Relaxed surfaces of RbTlO (C2/m)

Miller indices refer to the conventional cell with roughly a = 13.6 Å, b = 3.7 Å, c = 6.4 Å, beta = 106.8°. A slab's termination, or an adsorbate's site, needn't be the most stable one. Unless it was free, the lattice is the bulk crystal's, which may come from another functional.

A (100) slab (4 O, 4 Rb and 4 Tl atoms), relaxed in r2SCAN+rVV10:
12
Lattice="3.6986 0 0 0 6.4062 0 0 0 25.5255" pbc="T T F"
Rb 0 1.736 8
Tl 1.849 4.896 8.169
O 1.849 0.393 9.554
O 0 4.079 9.563
Tl 0 5.96 10.921
Rb 1.849 2.748 11.191
Rb 1.849 6.198 14.334
Tl 0 2.986 14.604
O 1.849 2.147 15.971
O 0 4.866 15.962
Tl 1.849 4.05 17.357
Rb 0 0.804 17.525

A (31-1) slab (10 O, 10 Rb and 10 Tl atoms), relaxed in r2SCAN+rVV10:
30
Lattice="7.3973 0 0 2.949 7.4729 0 0 0 27.2874" pbc="T T F"
Tl 7.03 0.509 7.93
Rb 3.345 0.232 7.993
Rb 3.309 3.87 8.153
O 1.186 2.038 8.319
O 5.411 2.068 8.426
Tl 7.015 3.807 8.394
Tl 5.193 2.028 10.808
O 6.763 3.748 10.864
Rb 1.497 1.865 10.996
O 3.564 3.793 10.997
Rb 8.861 5.627 10.972
Tl 5.151 5.481 11.08
Tl 3.347 3.661 13.45
O 4.933 5.348 13.525
Rb 7.029 3.495 13.616
Rb 7.016 7.268 13.672
O 9.112 5.415 13.762
Tl 3.3 7.102 13.838
Tl 8.894 5.282 16.208
Rb 2.201 1.425 16.291
Rb 5.184 5.136 16.315
O 3.084 6.971 16.291
O 7.282 7.015 16.424
Tl 5.903 1.262 16.48
O 5.685 1.222 18.861
Tl 7.03 6.956 18.894
O 2.513 1.252 18.968
Rb 3.338 6.893 19.135
Rb 7.751 3.058 19.294
Tl 4.066 2.781 19.357

A (11-1) slab (10 O, 10 Rb and 10 Tl atoms), relaxed in r2SCAN+rVV10:
30
Lattice="6.9478 0 0 2.7671 6.8602 0 0 0 30.4941" pbc="T T F"
Tl 2.841 1.35 7.949
Rb 3.977 4.866 7.978
O 6.086 6.295 8.981
O 4.53 2.38 9.135
Rb 6.904 3.631 9.705
Tl 5.346 0.279 9.839
Tl 3.562 2.957 11.238
Rb 4.738 6.474 11.337
O 4.387 0.914 11.997
O 5.545 3.9 12.198
Rb 7.911 5.201 12.94
Tl 6.34 1.866 13.002
Rb 2.977 1.193 14.403
Tl 4.556 4.538 14.351
O 5.333 2.499 15.137
O 6.537 5.486 15.358
Tl 7.314 3.447 16.143
Rb 8.893 6.792 16.091
Tl 5.53 6.119 17.492
Rb 3.96 2.784 17.554
O 6.326 4.085 18.297
O 4.716 0.21 18.497
Rb 7.133 1.511 19.157
Tl 8.309 5.028 19.256
Tl 3.757 0.845 20.655
Rb 4.966 4.354 20.789
O 7.34 5.605 21.359
O 5.785 1.69 21.513
Rb 7.893 3.119 22.516
Tl 9.029 6.635 22.545

A (511) slab (12 O, 12 Rb and 12 Tl atoms), relaxed in r2SCAN+rVV10:
36
Lattice="7.3973 0 0 2.9489 11.0298 0 0 0 29.0567" pbc="T T F"
Rb 1.618 0.857 8.392
Tl 5.25 0.864 8.518
O 6.859 0.24 9.934
Rb 2.684 8.598 9.859
O 3.657 0.129 10.017
Tl 6.355 8.755 9.975
Tl 5.271 0.143 11.723
Rb 8.183 6.01 11.704
O 7.969 8.737 11.695
Tl 4.458 6.144 11.834
O 4.718 8.586 11.768
Rb 1.59 0.388 11.876
Rb 6.252 3.402 13.539
O 6.106 6.18 13.493
Tl 6.316 8.606 13.454
Tl 2.538 3.6 13.732
O 2.814 6.003 13.682
Rb 2.638 8.788 13.66
Tl 4.46 6.033 15.325
Rb 4.359 0.845 15.396
O 4.184 3.63 15.375
Rb 8.143 6.231 15.518
Tl 0.682 1.027 15.602
O 8.289 3.453 15.563
Tl 2.54 3.489 17.222
Rb 5.408 9.245 17.18
O 2.28 1.047 17.289
Tl 9.124 9.49 17.333
O 6.426 0.896 17.362
Rb 6.212 3.623 17.353
O 3.34 9.504 19.039
Tl 0.642 0.878 19.082
O 7.535 9.393 19.123
Rb 4.313 1.036 19.197
Tl 9.145 8.769 20.539
Rb 5.38 8.776 20.665

A (100) slab (6 O, 6 Rb and 6 Tl atoms), relaxed in r2SCAN+rVV10 with the first 6 atoms held:
18
Lattice="3.6986 0 0 0 6.4062 0 0 0 31.9375" pbc="T T F"
Rb 1.849 6.192 14.362
Tl 0 2.978 14.574
O 1.849 2.139 15.954
O 0 4.873 15.984
Tl 1.849 4.034 17.364
Rb 0 0.82 17.575
Rb 0 1.736 8
Tl 1.849 4.896 8.169
O 1.849 0.393 9.554
O 0 4.079 9.563
Tl 0 5.96 10.921
Rb 1.849 2.748 11.191
Rb 0 4.264 20.746
Tl 1.849 1.053 21.016
O 0 0.214 22.384
O 1.849 2.933 22.374
Tl 0 2.116 23.769
Rb 1.849 5.277 23.938
